Relaxed structures from a DFT study of S substituting for W at the (114)[1-10] symmetric tilt grain boundary in C11b WSi2

They can include metastable forms and reference structures, such as a clean host or a free molecule. Learned potentials proposed many of the starting structures, and made any amorphous part.

A periodic cell (SSi96W47), relaxed in r2SCAN with the first 24 atoms held:
144
Lattice="6.8128 -5.9878 0 6.8128 5.9878 0 0 0 24.0096" pbc="T T T"
Si 7.663 -3.423 0.211
Si 5.392 2.565 0.211
Si 9.934 2.565 0.211
W 2.41 -1.005 0.593
W 6.952 -1.005 0.593
W 11.494 -1.005 0.593
Si 2.732 1.498 1.086
Si 7.274 1.498 1.086
Si 11.815 1.498 1.086
Si 4.811 -1.777 1.706
Si 9.353 -1.777 1.706
Si 7.082 4.211 1.706
Si 1.899 0.114 22.129
Si 6.441 0.114 22.129
Si 10.982 0.114 22.129
Si 6.487 -2.533 22.416
Si 4.215 3.455 22.416
Si 8.757 3.455 22.416
W 6.388 -5.093 22.952
W 4.117 0.895 22.952
W 8.659 0.895 22.952
Si 4.546 -1.522 23.356
Si 9.088 -1.522 23.356
Si 6.817 4.466 23.356
W 7.2 -5.24 2.115
W 4.927 0.749 2.118
W 9.469 0.748 2.114
Si 7.1 -2.682 2.588
Si 4.829 3.304 2.589
Si 9.37 3.306 2.59
Si 2.611 -0.099 3.068
Si 7.153 -0.096 3.068
Si 11.696 -0.101 3.065
W 4.862 -3.523 3.564
W 9.404 -3.523 3.571
W 7.131 2.466 3.575
Si 4.87 -0.935 4.095
Si 9.416 -0.936 4.093
Si 7.144 5.052 4.096
Si 7.134 -4.372 4.538
Si 4.862 1.613 4.546
Si 9.405 1.616 4.538
W 2.603 -1.804 5.059
W 7.137 -1.8 5.053
W 4.873 4.176 5.058
Si 11.68 0.748 5.537
Si 2.587 0.762 5.554
Si 7.136 0.76 5.558
Si 4.862 -2.652 6.025
Si 9.406 -2.65 6.026
Si 7.137 3.339 6.035
W 0.326 -0.084 6.526
W 9.406 -0.083 6.519
W 4.858 -0.077 6.555
Si 7.127 -3.493 7.031
Si 9.405 2.49 7.039
Si 4.869 2.495 7.058
Si 2.571 -0.917 7.53
Si 7.126 -0.923 7.516
Si 11.683 -0.934 7.52
W 11.688 1.614 7.977
W 2.558 1.653 8.024
W 7.155 1.624 8.06
Si 4.819 -1.817 8.467
Si 9.405 -1.765 8.495
Si 7.119 4.237 8.537
Si 9.502 0.775 8.945
Si 7.158 -5.213 8.978
Si 4.794 0.813 8.964
W 7.075 -2.6 9.497
W 4.832 3.344 9.471
W 9.406 3.351 9.52
Si 7.383 -0.039 9.985
Si 2.623 -0.119 10.107
Si 11.725 -0.139 10.083
Si 4.81 -3.602 10.329
Si 9.416 -3.427 10.435
Si 7.131 2.553 10.439
W 9.519 -0.912 10.924
W 7.179 5.125 10.961
S 5.811 -1.073 11.085
Si 4.476 1.334 11.317
Si 6.873 -4.39 11.358
Si 9.077 1.497 11.394
Si 3.688 -2.487 12.077
Si 5.894 3.396 12.205
Si 8.319 -2.559 12.31
W 11.327 1.012 12.518
W 2.159 1.002 12.607
W 6.606 0.986 12.628
Si 1.844 -1.49 13.093
Si 10.898 -1.476 13.094
Si 6.404 -1.564 13.237
Si 6.582 -4.183 13.717
Si 4.299 1.75 13.696
Si 8.786 1.816 13.7
W 8.703 -0.729 14.139
W 6.437 5.245 14.11
W 4.213 -0.775 14.179
Si 4.268 -3.316 14.596
Si 8.828 -3.318 14.637
Si 6.522 2.692 14.607
Si 1.947 0.098 15.084
Si 6.474 0.098 15.13
Si 11.029 0.103 15.075
W 6.514 -2.486 15.626
W 4.229 3.527 15.582
W 8.769 3.52 15.567
Si 6.489 -5.053 16.111
Si 4.221 0.942 16.119
Si 8.761 0.945 16.116
Si 4.225 -1.616 16.569
Si 8.769 -1.611 16.574
Si 6.496 4.372 16.559
W 8.761 -4.186 17.079
W 6.487 1.81 17.075
W 11.024 1.805 17.066
Si 1.945 -0.76 17.575
Si 6.487 -0.759 17.591
Si 11.029 -0.757 17.573
Si 6.487 -3.338 18.069
Si 4.214 2.656 18.056
Si 8.759 2.656 18.054
W 4.21 0.078 18.547
W 8.755 0.084 18.545
W 13.295 0.081 18.537
Si 4.21 -2.493 19.073
Si 8.752 -2.492 19.075
Si 6.48 3.497 19.072
Si 1.941 0.919 19.555
Si 6.482 0.922 19.555
Si 11.024 0.92 19.552
W 1.933 -1.63 20.035
W 6.476 -1.631 20.042
W 11.018 -1.629 20.037
Si 6.489 -4.226 20.529
Si 4.219 1.764 20.528
Si 8.761 1.764 20.527
Si 4.185 -0.768 20.988
Si 8.728 -0.767 20.987
Si 6.457 5.22 20.986
W 4.238 -3.347 21.504
W 8.78 -3.348 21.506
W 6.509 2.64 21.505

A periodic cell (SSi96W47), relaxed in r2SCAN with the first 24 atoms held:
144
Lattice="6.8128 -5.9878 0 6.8128 5.9878 0 0 0 24.0096" pbc="T T T"
Si 7.663 -3.423 0.211
Si 5.392 2.565 0.211
Si 9.934 2.565 0.211
W 2.41 -1.005 0.593
W 6.952 -1.005 0.593
W 11.494 -1.005 0.593
Si 2.732 1.498 1.086
Si 7.274 1.498 1.086
Si 11.815 1.498 1.086
Si 4.811 -1.777 1.706
Si 9.353 -1.777 1.706
Si 7.082 4.211 1.706
Si 1.899 0.114 22.129
Si 6.441 0.114 22.129
Si 10.982 0.114 22.129
Si 6.487 -2.533 22.416
Si 4.215 3.455 22.416
Si 8.757 3.455 22.416
W 6.388 -5.093 22.952
W 4.117 0.895 22.952
W 8.659 0.895 22.952
Si 4.546 -1.522 23.356
Si 9.088 -1.522 23.356
Si 6.817 4.466 23.356
W 7.209 -5.243 2.111
W 4.938 0.744 2.112
W 9.48 0.745 2.112
Si 7.109 -2.688 2.589
Si 4.838 3.3 2.59
Si 9.38 3.301 2.59
Si 2.624 -0.106 3.069
Si 7.166 -0.105 3.069
Si 11.708 -0.106 3.069
W 4.877 -3.532 3.563
W 9.419 -3.532 3.563
W 7.148 2.457 3.564
Si 4.892 -0.947 4.095
Si 9.434 -0.948 4.093
Si 7.163 5.04 4.095
Si 7.153 -4.386 4.539
Si 4.883 1.603 4.541
Si 9.425 1.603 4.54
W 2.624 -1.819 5.056
W 7.166 -1.819 5.053
W 4.894 4.168 5.055
Si 2.621 0.739 5.552
Si 7.161 0.744 5.553
Si 11.703 0.742 5.553
Si 4.892 -2.671 6.03
Si 9.436 -2.677 6.025
Si 7.164 3.314 6.031
W 0.353 -0.103 6.522
W 4.895 -0.098 6.522
W 9.434 -0.103 6.52
Si 7.163 -3.533 7.032
Si 4.896 2.47 7.049
Si 9.439 2.469 7.045
Si 2.624 -0.942 7.534
Si 7.16 -0.945 7.521
Si 11.71 -0.944 7.528
W 2.627 1.605 8.017
W 7.169 1.605 8.019
W 11.717 1.605 8.008
Si 4.88 -1.787 8.504
Si 9.419 -1.803 8.477
Si 7.151 4.192 8.504
Si 7.196 -5.25 8.968
Si 4.915 0.746 8.969
Si 9.471 0.737 8.953
W 7.122 -2.68 9.484
W 4.863 3.314 9.491
W 9.4 3.316 9.474
Si 7.195 -0.12 10.07
Si 11.735 -0.144 10.101
Si 2.666 -0.139 10.155
Si 4.846 -3.479 10.395
Si 9.455 -3.504 10.373
Si 7.161 2.491 10.415
W 9.521 -0.954 10.896
W 4.996 -0.92 10.929
W 7.267 5.028 10.931
Si 9.133 1.495 11.318
Si 6.693 -4.634 11.35
Si 4.524 1.485 11.387
Si 7.95 -2.712 11.91
Si 3.694 -2.546 12.225
Si 5.956 3.4 12.227
W 2.047 1.056 12.64
W 11.224 1.055 12.619
W 6.611 0.952 12.69
S 8.345 -0.789 13.012
Si 6.194 -1.639 13.123
Si 1.823 -1.492 13.11
Si 10.912 -1.454 13.137
Si 6.55 -4.165 13.72
Si 4.237 1.791 13.731
Si 8.835 1.765 13.732
W 4.131 -0.723 14.137
W 6.456 5.26 14.11
Si 4.236 -3.291 14.62
Si 6.509 2.694 14.612
Si 8.767 -3.292 14.67
Si 1.914 0.124 15.095
Si 6.468 0.096 15.139
Si 10.976 0.108 15.061
W 6.467 -2.454 15.621
W 8.749 3.531 15.585
W 4.183 3.556 15.574
Si 6.454 -5.043 16.105
Si 4.195 0.955 16.123
Si 8.746 0.969 16.099
Si 8.73 -1.593 16.508
Si 4.194 -1.586 16.569
Si 6.471 4.399 16.55
W 8.737 -4.186 17.096
W 6.455 1.821 17.076
W 11.015 1.824 17.074
Si 6.46 -0.752 17.593
Si 1.923 -0.743 17.578
Si 11.01 -0.742 17.57
Si 8.74 2.665 18.044
Si 6.474 -3.324 18.069
Si 4.184 2.671 18.062
W 8.736 0.095 18.525
W 13.276 0.089 18.544
W 4.194 0.091 18.553
Si 4.196 -2.479 19.074
Si 8.737 -2.471 19.056
Si 6.464 3.511 19.07
Si 1.927 0.928 19.559
Si 6.465 0.93 19.557
Si 11.013 0.931 19.553
W 1.922 -1.627 20.035
W 6.467 -1.622 20.048
W 11.002 -1.62 20.042
Si 6.481 -4.219 20.529
Si 4.208 1.772 20.528
Si 8.751 1.769 20.522
Si 4.178 -0.763 20.989
Si 8.721 -0.762 20.984
Si 6.449 5.225 20.986
W 4.231 -3.345 21.505
W 8.774 -3.344 21.506
W 6.504 2.643 21.504

A periodic cell (SSi96W47), relaxed in r2SCAN with the first 24 atoms held:
144
Lattice="6.8128 -5.9878 0 6.8128 5.9878 0 0 0 24.0096" pbc="T T T"
Si 7.663 -3.423 0.211
Si 5.392 2.565 0.211
Si 9.934 2.565 0.211
W 2.41 -1.005 0.593
W 6.952 -1.005 0.593
W 11.494 -1.005 0.593
Si 2.732 1.498 1.086
Si 7.274 1.498 1.086
Si 11.815 1.498 1.086
Si 4.811 -1.777 1.706
Si 9.353 -1.777 1.706
Si 7.082 4.211 1.706
Si 1.899 0.114 22.129
Si 6.441 0.114 22.129
Si 10.982 0.114 22.129
Si 6.487 -2.533 22.416
Si 4.215 3.455 22.416
Si 8.757 3.455 22.416
W 6.388 -5.093 22.952
W 4.117 0.895 22.952
W 8.659 0.895 22.952
Si 4.546 -1.522 23.356
Si 9.088 -1.522 23.356
Si 6.817 4.466 23.356
W 7.209 -5.235 2.111
W 4.94 0.752 2.111
W 9.48 0.751 2.113
Si 7.108 -2.678 2.592
Si 4.839 3.31 2.59
Si 9.379 3.306 2.583
Si 2.625 -0.095 3.065
Si 7.166 -0.096 3.07
Si 11.707 -0.094 3.071
W 4.875 -3.519 3.567
W 9.418 -3.518 3.565
W 7.147 2.468 3.564
Si 4.892 -0.931 4.096
Si 9.432 -0.933 4.096
Si 7.161 5.059 4.092
Si 7.151 -4.365 4.542
Si 4.883 1.621 4.54
Si 9.423 1.616 4.541
W 2.623 -1.805 5.038
W 7.163 -1.799 5.059
W 4.893 4.191 5.053
Si 2.62 0.772 5.543
Si 7.158 0.761 5.555
Si 11.7 0.766 5.561
Si 4.891 -2.651 6.037
Si 9.43 -2.642 6.031
Si 7.16 3.338 6.024
W 0.356 -0.068 6.517
W 4.892 -0.072 6.526
W 9.431 -0.078 6.532
Si 4.901 2.507 7.038
Si 9.433 2.484 7.04
Si 7.157 -3.483 7.059
Si 2.625 -0.949 7.446
Si 7.157 -0.917 7.541
Si 11.705 -0.9 7.529
W 2.626 1.645 8.014
W 7.158 1.629 8.018
W 11.705 1.634 8.037
Si 4.893 -1.763 8.516
Si 9.416 -1.758 8.53
Si 7.16 4.234 8.484
Si 7.173 -5.188 8.978
Si 4.913 0.815 8.975
Si 9.439 0.755 8.979
W 9.414 3.339 9.432
W 7.121 -2.629 9.509
W 4.908 3.398 9.458
Si 2.652 -0.181 9.787
Si 7.142 -0.116 10.115
Si 11.734 -0.109 10.163
Si 4.874 -3.45 10.44
Si 9.504 -3.4 10.396
Si 7.179 2.541 10.397
W 7.335 5.111 10.915
W 9.463 -0.899 10.972
W 4.833 -0.844 10.967
Si 9.133 1.542 11.344
Si 6.807 -4.489 11.422
Si 4.713 1.705 11.38
S 2.654 0.096 12.118
Si 8.165 -2.674 12.19
Si 3.734 -2.613 12.315
Si 6.115 3.467 12.267
W 6.833 1.012 12.536
W 11.203 1.009 12.641
Si 10.909 -1.522 13.072
Si 6.363 -1.446 13.077
Si 8.542 4.264 13.165
Si 8.872 1.739 13.735
Si 4.234 1.782 13.684
Si 6.54 -4.25 13.756
W 4.108 -0.754 14.142
W 8.685 -0.784 14.133
W 6.409 5.192 14.149
Si 4.269 -3.332 14.636
Si 8.768 -3.337 14.594
Si 6.505 2.628 14.603
Si 1.874 0.124 15.066
Si 6.447 0.097 15.068
Si 10.987 0.08 15.095
W 6.468 -2.464 15.576
W 4.212 3.508 15.578
W 8.754 3.498 15.616
Si 6.446 -5.068 16.145
Si 4.177 0.931 16.113
Si 8.734 0.919 16.118
Si 4.185 -1.622 16.585
Si 8.753 -1.639 16.555
Si 6.476 4.35 16.574
W 8.723 -4.19 17.081
W 6.459 1.789 17.07
W 11.006 1.793 17.088
Si 1.918 -0.758 17.57
Si 6.466 -0.766 17.576
Si 11.008 -0.774 17.579
Si 6.459 -3.338 18.061
Si 4.197 2.646 18.055
Si 8.736 2.641 18.064
W 4.192 0.076 18.547
W 8.736 0.069 18.541
W 13.275 0.069 18.553
Si 4.191 -2.497 19.078
Si 8.734 -2.5 19.074
Si 6.465 3.487 19.074
Si 1.924 0.916 19.556
Si 6.467 0.913 19.553
Si 11.01 0.913 19.558
W 1.921 -1.636 20.04
W 6.463 -1.635 20.037
W 11.005 -1.637 20.037
Si 6.479 -4.228 20.53
Si 4.208 1.76 20.528
Si 8.75 1.758 20.528
Si 4.175 -0.77 20.988
Si 8.72 -0.773 20.988
Si 6.448 5.215 20.991
W 4.231 -3.351 21.509
W 8.773 -3.351 21.509
W 6.502 2.636 21.507

A periodic cell (SSi96W47), relaxed in r2SCAN with the first 24 atoms held:
144
Lattice="6.8128 -5.9878 0 6.8128 5.9878 0 0 0 24.0096" pbc="T T T"
Si 7.663 -3.423 0.211
Si 5.392 2.565 0.211
Si 9.934 2.565 0.211
W 2.41 -1.005 0.593
W 6.952 -1.005 0.593
W 11.494 -1.005 0.593
Si 2.732 1.498 1.086
Si 7.274 1.498 1.086
Si 11.815 1.498 1.086
Si 4.811 -1.777 1.706
Si 9.353 -1.777 1.706
Si 7.082 4.211 1.706
Si 1.899 0.114 22.129
Si 6.441 0.114 22.129
Si 10.982 0.114 22.129
Si 6.487 -2.533 22.416
Si 4.215 3.455 22.416
Si 8.757 3.455 22.416
W 6.388 -5.093 22.952
W 4.117 0.895 22.952
W 8.659 0.895 22.952
Si 4.546 -1.522 23.356
Si 9.088 -1.522 23.356
Si 6.817 4.466 23.356
W 7.213 -5.244 2.108
W 4.943 0.743 2.11
W 9.483 0.743 2.109
Si 7.112 -2.689 2.591
Si 4.84 3.297 2.588
Si 9.382 3.298 2.587
Si 2.626 -0.106 3.067
Si 7.169 -0.111 3.07
Si 11.712 -0.108 3.065
W 4.882 -3.535 3.553
W 9.42 -3.534 3.559
W 7.152 2.447 3.562
Si 4.891 -0.951 4.09
Si 9.442 -0.951 4.093
Si 7.166 5.035 4.084
Si 4.886 1.598 4.539
Si 9.431 1.597 4.537
Si 7.159 -4.377 4.559
W 2.631 -1.828 5.041
W 4.896 4.158 5.045
W 7.169 -1.821 5.057
Si 2.616 0.741 5.549
Si 11.718 0.734 5.541
Si 7.171 0.729 5.564
Si 4.897 -2.684 6.015
Si 9.441 -2.679 6.033
Si 7.17 3.309 6.02
W 0.362 -0.128 6.491
W 4.892 -0.104 6.525
W 9.452 -0.104 6.522
Si 4.904 2.465 7.044
Si 9.44 2.467 7.03
Si 7.168 -3.502 7.125
Si 2.641 -0.952 7.522
Si 7.176 -0.965 7.534
Si 11.7 -0.969 7.52
W 2.626 1.605 8.03
W 7.184 1.579 8.017
W 11.724 1.583 7.996
Si 4.899 -1.834 8.473
Si 9.369 -1.814 8.532
Si 7.15 4.186 8.473
Si 7.212 -5.282 8.892
Si 4.952 0.719 8.968
Si 9.47 0.732 8.958
W 4.89 3.302 9.462
W 9.393 3.309 9.457
Si 11.787 -0.186 10.058
Si 2.702 -0.137 10.116
Si 7.293 -0.083 10.171
Si 4.635 -3.666 10.417
Si 9.457 -3.44 10.393
Si 7.129 2.508 10.389
S 6.716 -2.783 10.476
W 5.07 -1.021 10.911
W 9.6 -0.901 10.947
W 7.308 5.053 10.887
Si 4.505 1.418 11.327
Si 9.03 1.494 11.354
Si 6.536 -4.774 11.61
Si 8.283 -2.536 12.247
Si 5.97 3.455 12.186
Si 3.685 -2.531 12.269
W 2.026 1.044 12.624
W 6.566 1.049 12.65
W 11.075 1.033 12.69
Si 1.811 -1.475 13.107
Si 10.909 -1.488 13.122
Si 6.372 -1.46 13.172
Si 4.222 1.814 13.691
Si 8.745 1.811 13.717
Si 6.488 -4.128 13.792
W 4.147 -0.708 14.128
W 8.691 -0.726 14.135
W 6.412 5.287 14.09
Si 8.765 -3.275 14.63
Si 6.477 2.721 14.615
Si 4.194 -3.277 14.651
Si 1.912 0.131 15.09
Si 6.459 0.135 15.111
Si 10.991 0.121 15.121
W 6.46 -2.433 15.617
W 4.194 3.549 15.585
W 8.723 3.556 15.589
Si 6.453 -5.026 16.131
Si 4.184 0.971 16.112
Si 8.725 0.967 16.12
Si 4.182 -1.583 16.568
Si 8.734 -1.589 16.572
Si 6.46 4.398 16.559
W 8.725 -4.162 17.083
W 6.453 1.829 17.081
W 10.994 1.827 17.09
Si 1.915 -0.737 17.58
Si 6.457 -0.735 17.59
Si 11.001 -0.741 17.585
Si 6.458 -3.313 18.069
Si 4.188 2.672 18.061
Si 8.728 2.674 18.061
W 4.186 0.099 18.545
W 8.731 0.098 18.546
W 13.271 0.097 18.545
Si 4.187 -2.476 19.078
Si 8.731 -2.477 19.077
Si 6.459 3.512 19.074
Si 1.921 0.933 19.557
Si 6.463 0.935 19.557
Si 11.006 0.933 19.56
W 1.917 -1.618 20.04
W 6.459 -1.619 20.044
W 11.001 -1.619 20.041
Si 6.476 -4.216 20.53
Si 4.205 1.772 20.528
Si 8.747 1.773 20.529
Si 4.174 -0.76 20.988
Si 8.716 -0.76 20.988
Si 6.446 5.226 20.989
W 4.229 -3.342 21.508
W 8.771 -3.342 21.507
W 6.5 2.646 21.507

A periodic cell (SSi96W47), relaxed in r2SCAN with the first 24 atoms held:
144
Lattice="6.8128 -5.9878 0 6.8128 5.9878 0 0 0 24.0096" pbc="T T T"
Si 7.663 -3.423 0.211
Si 5.392 2.565 0.211
Si 9.934 2.565 0.211
W 2.41 -1.005 0.593
W 6.952 -1.005 0.593
W 11.494 -1.005 0.593
Si 2.732 1.498 1.086
Si 7.274 1.498 1.086
Si 11.815 1.498 1.086
Si 4.811 -1.777 1.706
Si 9.353 -1.777 1.706
Si 7.082 4.211 1.706
Si 1.899 0.114 22.129
Si 6.441 0.114 22.129
Si 10.982 0.114 22.129
Si 6.487 -2.533 22.416
Si 4.215 3.455 22.416
Si 8.757 3.455 22.416
W 6.388 -5.093 22.952
W 4.117 0.895 22.952
W 8.659 0.895 22.952
Si 4.546 -1.522 23.356
Si 9.088 -1.522 23.356
Si 6.817 4.466 23.356
W 7.203 -5.234 2.107
W 4.932 0.753 2.109
W 9.474 0.754 2.109
Si 7.103 -2.676 2.591
Si 4.832 3.312 2.592
Si 9.374 3.312 2.591
Si 2.615 -0.09 3.071
Si 7.157 -0.092 3.07
Si 11.699 -0.091 3.072
W 4.865 -3.514 3.566
W 9.408 -3.513 3.566
W 7.137 2.474 3.565
Si 4.877 -0.926 4.095
Si 9.42 -0.926 4.096
Si 7.149 5.06 4.092
Si 7.139 -4.362 4.541
Si 4.868 1.627 4.543
Si 9.411 1.625 4.543
W 2.607 -1.792 5.049
W 7.149 -1.793 5.049
W 4.878 4.197 5.052
Si 2.601 0.775 5.554
Si 7.142 0.773 5.552
Si 11.683 0.774 5.558
Si 4.871 -2.638 6.033
Si 9.415 -2.637 6.034
Si 7.143 3.349 6.032
W 0.331 -0.065 6.516
W 4.872 -0.064 6.52
W 9.415 -0.063 6.526
Si 7.141 -3.474 7.043
Si 9.412 2.513 7.048
Si 4.871 2.517 7.051
Si 2.598 -0.902 7.519
Si 7.139 -0.899 7.519
Si 11.68 -0.901 7.532
W 7.139 1.648 8.008
W 11.684 1.648 8.021
W 2.599 1.652 8.013
Si 4.855 -1.741 8.508
Si 9.408 -1.744 8.518
Si 7.132 4.244 8.514
Si 7.153 -5.215 8.929
Si 4.875 0.801 8.963
Si 9.415 0.798 8.972
W 7.111 -2.617 9.462
W 4.85 3.379 9.476
W 9.388 3.372 9.459
Si 2.616 -0.099 10.072
Si 7.141 -0.096 10.059
Si 11.681 -0.099 10.11
Si 4.842 -3.423 10.411
Si 9.419 -3.418 10.415
Si 7.148 2.556 10.388
W 4.906 -0.852 10.935
W 9.434 -0.841 10.969
W 7.202 5.131 10.962
Si 6.929 -4.376 11.213
Si 4.629 1.595 11.346
Si 9.153 1.628 11.347
Si 3.844 -2.578 12.349
Si 8.276 -2.559 12.301
Si 6.051 3.395 12.278
W 2.332 0.982 12.499
W 6.873 1.008 12.475
W 11.257 0.951 12.584
Si 6.332 -1.407 13.018
Si 1.83 -1.521 13.057
Si 10.926 -1.547 13.071
Si 6.751 -4.63 13.449
Si 4.367 1.761 13.729
Si 8.883 1.792 13.724
W 4.096 -0.756 14.118
W 8.795 -0.717 14.103
W 6.386 5.112 14.183
Si 8.936 -3.316 14.599
Si 6.573 2.582 14.611
Si 4.266 -3.312 14.679
S 6.536 -3.1 14.864
Si 6.483 -0.008 15.074
Si 1.889 0.086 15.089
Si 11.036 0.092 15.12
W 4.272 3.486 15.594
W 8.747 3.517 15.583
Si 4.21 0.906 16.111
Si 8.759 0.923 16.109
Si 6.456 -5.089 16.162
Si 8.719 -1.658 16.527
Si 4.265 -1.664 16.56
Si 6.501 4.336 16.601
W 8.772 -4.208 17.089
W 6.485 1.764 17.069
W 10.984 1.769 17.123
Si 6.488 -0.807 17.542
Si 1.952 -0.782 17.575
Si 11.001 -0.791 17.578
Si 6.476 -3.331 18.006
Si 4.216 2.64 18.054
Si 8.741 2.646 18.058
W 4.206 0.061 18.541
W 8.747 0.06 18.541
W 13.29 0.048 18.573
Si 4.194 -2.513 19.082
Si 8.751 -2.509 19.07
Si 6.474 3.477 19.076
Si 6.478 0.897 19.537
Si 1.929 0.909 19.557
Si 11.024 0.905 19.568
W 1.929 -1.642 20.047
W 6.47 -1.644 20.031
W 11.015 -1.646 20.047
Si 6.484 -4.221 20.511
Si 4.213 1.753 20.524
Si 8.756 1.753 20.524
Si 4.18 -0.777 20.987
Si 8.726 -0.777 20.986
Si 6.453 5.212 20.992
W 4.236 -3.355 21.523
W 8.777 -3.353 21.515
W 6.507 2.629 21.506

A periodic cell (SSi96W47), relaxed in r2SCAN with the first 24 atoms held:
144
Lattice="6.8128 -5.9878 0 6.8128 5.9878 0 0 0 24.0096" pbc="T T T"
Si 7.663 -3.423 0.211
Si 5.392 2.565 0.211
Si 9.934 2.565 0.211
W 2.41 -1.005 0.593
W 6.952 -1.005 0.593
W 11.494 -1.005 0.593
Si 2.732 1.498 1.086
Si 7.274 1.498 1.086
Si 11.815 1.498 1.086
Si 4.811 -1.777 1.706
Si 9.353 -1.777 1.706
Si 7.082 4.211 1.706
Si 1.899 0.114 22.129
Si 6.441 0.114 22.129
Si 10.982 0.114 22.129
Si 6.487 -2.533 22.416
Si 4.215 3.455 22.416
Si 8.757 3.455 22.416
W 6.388 -5.093 22.952
W 4.117 0.895 22.952
W 8.659 0.895 22.952
Si 4.546 -1.522 23.356
Si 9.088 -1.522 23.356
Si 6.817 4.466 23.356
W 7.199 -5.242 2.108
W 4.926 0.748 2.112
W 9.468 0.747 2.107
Si 7.098 -2.685 2.583
Si 4.828 3.303 2.586
Si 9.37 3.304 2.587
Si 2.611 -0.102 3.065
Si 7.151 -0.1 3.064
Si 11.694 -0.102 3.064
W 4.861 -3.525 3.561
W 9.403 -3.527 3.562
W 7.129 2.463 3.565
Si 4.87 -0.941 4.094
Si 9.412 -0.939 4.087
Si 7.143 5.048 4.09
Si 7.132 -4.377 4.532
Si 4.861 1.609 4.541
Si 9.404 1.612 4.532
W 2.603 -1.807 5.05
W 7.135 -1.808 5.038
W 4.87 4.174 5.052
Si 11.679 0.748 5.537
Si 2.587 0.753 5.545
Si 7.135 0.755 5.546
Si 4.861 -2.655 6.04
Si 9.403 -2.657 6.017
Si 7.135 3.333 6.026
W 0.324 -0.089 6.512
W 9.406 -0.087 6.503
W 4.857 -0.086 6.55
Si 7.122 -3.507 7.024
Si 4.858 2.488 7.046
Si 9.41 2.478 7.029
Si 2.578 -0.933 7.519
Si 7.135 -0.935 7.489
Si 11.673 -0.924 7.521
W 2.578 1.624 8.003
W 7.136 1.625 8.016
W 11.663 1.598 7.991
Si 4.852 -1.788 8.54
Si 9.385 -1.763 8.477
Si 7.117 4.234 8.513
Si 7.142 -5.235 8.962
Si 4.851 0.781 8.969
Si 9.416 0.756 8.951
W 7.096 -2.653 9.413
W 4.816 3.341 9.458
W 9.383 3.329 9.497
Si 7.13 -0.147 9.99
Si 2.63 -0.12 10.078
Si 11.703 -0.127 10.128
Si 4.867 -3.524 10.326
Si 9.368 -3.454 10.368
Si 7.075 2.548 10.399
W 9.452 -0.918 10.914
W 7.207 5.108 10.936
Si 6.858 -4.407 11.33
Si 8.947 1.407 11.342
Si 4.529 1.483 11.27
Si 3.441 -2.672 11.956
S 5.211 -0.988 11.974
Si 8.378 -2.605 12.277
Si 5.976 3.426 12.252
W 2.156 0.993 12.601
W 6.621 0.993 12.595
W 11.211 1.047 12.573
Si 1.868 -1.48 13.123
Si 10.909 -1.484 13.072
Si 6.601 -1.699 13.354
Si 6.547 -4.229 13.706
Si 4.285 1.8 13.676
Si 8.81 1.808 13.7
W 6.452 5.237 14.12
W 4.188 -0.737 14.205
W 8.747 -0.72 14.157
Si 4.25 -3.289 14.601
Si 8.828 -3.326 14.648
Si 6.532 2.689 14.611
Si 1.958 0.113 15.101
Si 6.488 0.105 15.13
Si 11.054 0.112 15.08
W 6.516 -2.483 15.641
W 4.232 3.527 15.585
W 8.775 3.534 15.576
Si 6.491 -5.053 16.117
Si 4.216 0.949 16.126
Si 8.774 0.955 16.12
Si 4.232 -1.62 16.599
Si 8.779 -1.609 16.584
Si 6.499 4.375 16.562
W 8.753 -4.18 17.088
W 6.491 1.812 17.072
W 11.033 1.809 17.075
Si 1.944 -0.754 17.586
Si 6.492 -0.756 17.599
Si 11.033 -0.756 17.578
Si 6.489 -3.347 18.095
Si 4.215 2.659 18.059
Si 8.762 2.658 18.061
W 8.757 0.087 18.546
W 13.296 0.08 18.543
W 4.213 0.084 18.553
Si 4.209 -2.49 19.081
Si 8.755 -2.488 19.082
Si 6.481 3.497 19.074
Si 1.943 0.921 19.561
Si 6.485 0.924 19.559
Si 11.026 0.922 19.556
W 1.934 -1.628 20.038
W 6.477 -1.628 20.045
W 11.019 -1.627 20.037
Si 6.49 -4.227 20.536
Si 4.22 1.765 20.531
Si 8.762 1.765 20.531
Si 4.185 -0.766 20.992
Si 8.73 -0.765 20.99
Si 6.457 5.22 20.99
W 4.238 -3.347 21.506
W 8.78 -3.347 21.506
W 6.51 2.641 21.503
